Relaxed structures from a DFT study of perovskite SrTiO3 with 1 Na for Sr and 1 F for O in 8 formula units; lowest arrangement found, stress-free

They can include metastable forms, forms that only their symmetry keeps from distorting, and reference structures, such as a clean host or a free molecule. Many lattices were held, and may come from another functional. Learned potentials proposed many of the starting structures, and made any amorphous part.

A crystal, started in the perovskite structure (NaSr7Ti8O23F), loosely relaxed in PBEsol with the lattice free:
{"group": "Cm", "cell": {"a": 10.983, "b": 10.971, "c": 7.81, "beta": 90.1}, "sites": [["F", "2a", 0.2185, 0, 0.4997], ["Na", "2a", 0.0044, 0.5, 0.0098], ["O", "2a", 0.2424, 0.5, 0.4982], ["O", "2a", 0.2551, 0.5, 0.9984], ["O", "2a", 0.2803, 0, 0.0002], ["O", "4b", 0.0136, 0.2384, 0.4976], ["O", "4b", 0.124, 0.3732, 0.2449], ["O", "4b", 0.1243, 0.373, 0.7507], ["O", "4b", 0.1266, 0.1234, 0.2245], ["O", "4b", 0.1268, 0.1235, 0.7737], ["O", "4b", 0.3708, 0.1253, 0.2841], ["O", "4b", 0.371, 0.1253, 0.7148], ["O", "4b", 0.3737, 0.3755, 0.742], ["O", "4b", 0.3738, 0.3756, 0.2539], ["O", "4b", 0.4825, 0.2431, 0.998], ["Sr", "2a", 0.4868, 0.5, 0.5044], ["Sr", "2a", 0.4893, 0.5, 0.0031], ["Sr", "2a", 0.4997, 0, 0.5036], ["Sr", "4b", 0.2416, 0.2568, 0.0037], ["Sr", "4b", 0.2442, 0.2538, 0.5038], ["Ti", "2a", 0.241, 0.5, 0.253], ["Ti", "2a", 0.2416, 0.5, 0.7559], ["Ti", "2a", 0.2461, 0, 0.7687], ["Ti", "2a", 0.2462, 0, 0.2328], ["Ti", "4b", 0.491, 0.2462, 0.7588], ["Ti", "4b", 0.4919, 0.2478, 0.2585]]}

A crystal, started in the perovskite structure (NaSr7Ti8O23F), relaxed in PBEsol with the lattice free:
{"group": "Cm", "cell": {"a": 11.011, "b": 10.985, "c": 7.785, "beta": 90.07}, "sites": [["F", "2a", 0.2127, 0.5, 0.0021], ["Na", "2a", 0.4954, 0, 0.9931], ["O", "2a", 0.2401, 0, 0.0029], ["O", "2a", 0.2555, 0, 0.5031], ["O", "2a", 0.2786, 0.5, 0.5018], ["O", "4b", 0.0144, 0.2565, 0.0031], ["O", "4b", 0.1225, 0.1244, 0.7461], ["O", "4b", 0.1225, 0.1246, 0.2605], ["O", "4b", 0.1251, 0.3746, 0.7237], ["O", "4b", 0.1252, 0.3745, 0.2812], ["O", "4b", 0.3695, 0.3767, 0.2213], ["O", "4b", 0.3696, 0.3768, 0.7835], ["O", "4b", 0.3718, 0.1272, 0.2498], ["O", "4b", 0.3719, 0.127, 0.7573], ["O", "4b", 0.4817, 0.2613, 0.5039], ["Sr", "2a", 0.0064, 0, 0.9998], ["Sr", "2a", 0.0131, 0, 0.4994], ["Sr", "2a", 0.497, 0, 0.4987], ["Sr", "4b", 0.2525, 0.2446, 0.4991], ["Sr", "4b", 0.254, 0.2448, 0.9991], ["Ti", "2a", 0.2557, 0, 0.2466], ["Ti", "2a", 0.2563, 0, 0.7512], ["Ti", "2a", 0.2569, 0.5, 0.7396], ["Ti", "2a", 0.257, 0.5, 0.2626], ["Ti", "4b", 0.0057, 0.2529, 0.7465], ["Ti", "4b", 0.0064, 0.2541, 0.244]]}

A crystal, started in the perovskite structure (NaSr7Ti8O23F), relaxed in r2SCAN+rVV10 with the lattice free:
{"group": "Cm", "cell": {"a": 11.02, "b": 10.996, "c": 7.795, "beta": 90.05}, "sites": [["F", "2a", 0.2147, 0.5, 0.0019], ["Na", "2a", 0.4965, 0, 0.9938], ["O", "2a", 0.242, 0, 0.0025], ["O", "2a", 0.2542, 0, 0.5028], ["O", "2a", 0.276, 0.5, 0.5017], ["O", "4b", 0.0126, 0.2569, 0.0028], ["O", "4b", 0.1228, 0.1247, 0.7474], ["O", "4b", 0.1228, 0.1248, 0.2581], ["O", "4b", 0.1253, 0.3746, 0.7265], ["O", "4b", 0.1254, 0.3746, 0.278], ["O", "4b", 0.3699, 0.3769, 0.2232], ["O", "4b", 0.3699, 0.377, 0.781], ["O", "4b", 0.3722, 0.1269, 0.2505], ["O", "4b", 0.3723, 0.1267, 0.7555], ["O", "4b", 0.4839, 0.2604, 0.5036], ["Sr", "2a", 0.0065, 0, 0.0002], ["Sr", "2a", 0.0119, 0, 0.4995], ["Sr", "2a", 0.4969, 0, 0.4993], ["Sr", "4b", 0.2522, 0.2448, 0.4996], ["Sr", "4b", 0.2533, 0.2454, 0.9996], ["Ti", "2a", 0.2556, 0, 0.2468], ["Ti", "2a", 0.2561, 0, 0.7518], ["Ti", "2a", 0.2561, 0.5, 0.7397], ["Ti", "2a", 0.2562, 0.5, 0.2626], ["Ti", "4b", 0.0053, 0.2531, 0.7478], ["Ti", "4b", 0.0058, 0.2543, 0.2445]]}

A crystal, started in the perovskite structure (NaSr7Ti8O23F), relaxed in LDA with the lattice free:
{"group": "Cm", "cell": {"a": 10.906, "b": 10.878, "c": 7.699, "beta": 90.0}, "sites": [["F", "2a", 0.2111, 0.5, 0.0012], ["Na", "2a", 0.4939, 0, 0.9991], ["O", "2a", 0.239, 0, 0.0013], ["O", "2a", 0.2578, 0, 0.5014], ["O", "2a", 0.28, 0.5, 0.5011], ["O", "4b", 0.0165, 0.256, 0.0013], ["O", "4b", 0.1233, 0.1243, 0.2604], ["O", "4b", 0.1233, 0.1243, 0.7424], ["O", "4b", 0.1261, 0.3746, 0.7217], ["O", "4b", 0.1261, 0.3745, 0.281], ["O", "4b", 0.3706, 0.3765, 0.2186], ["O", "4b", 0.3706, 0.3766, 0.7839], ["O", "4b", 0.3727, 0.1272, 0.246], ["O", "4b", 0.3727, 0.1272, 0.757], ["O", "4b", 0.4811, 0.2612, 0.5015], ["Sr", "2a", 0.0059, 0, 0.0008], ["Sr", "2a", 0.0124, 0, 0.5007], ["Sr", "2a", 0.4966, 0, 0.5005], ["Sr", "4b", 0.2518, 0.2446, 0.5006], ["Sr", "4b", 0.2529, 0.2452, 0.0006], ["Ti", "2a", 0.2547, 0, 0.2484], ["Ti", "2a", 0.2548, 0, 0.7529], ["Ti", "2a", 0.2554, 0.5, 0.7399], ["Ti", "2a", 0.2554, 0.5, 0.2621], ["Ti", "4b", 0.0044, 0.253, 0.7513], ["Ti", "4b", 0.0046, 0.2533, 0.2484]]}
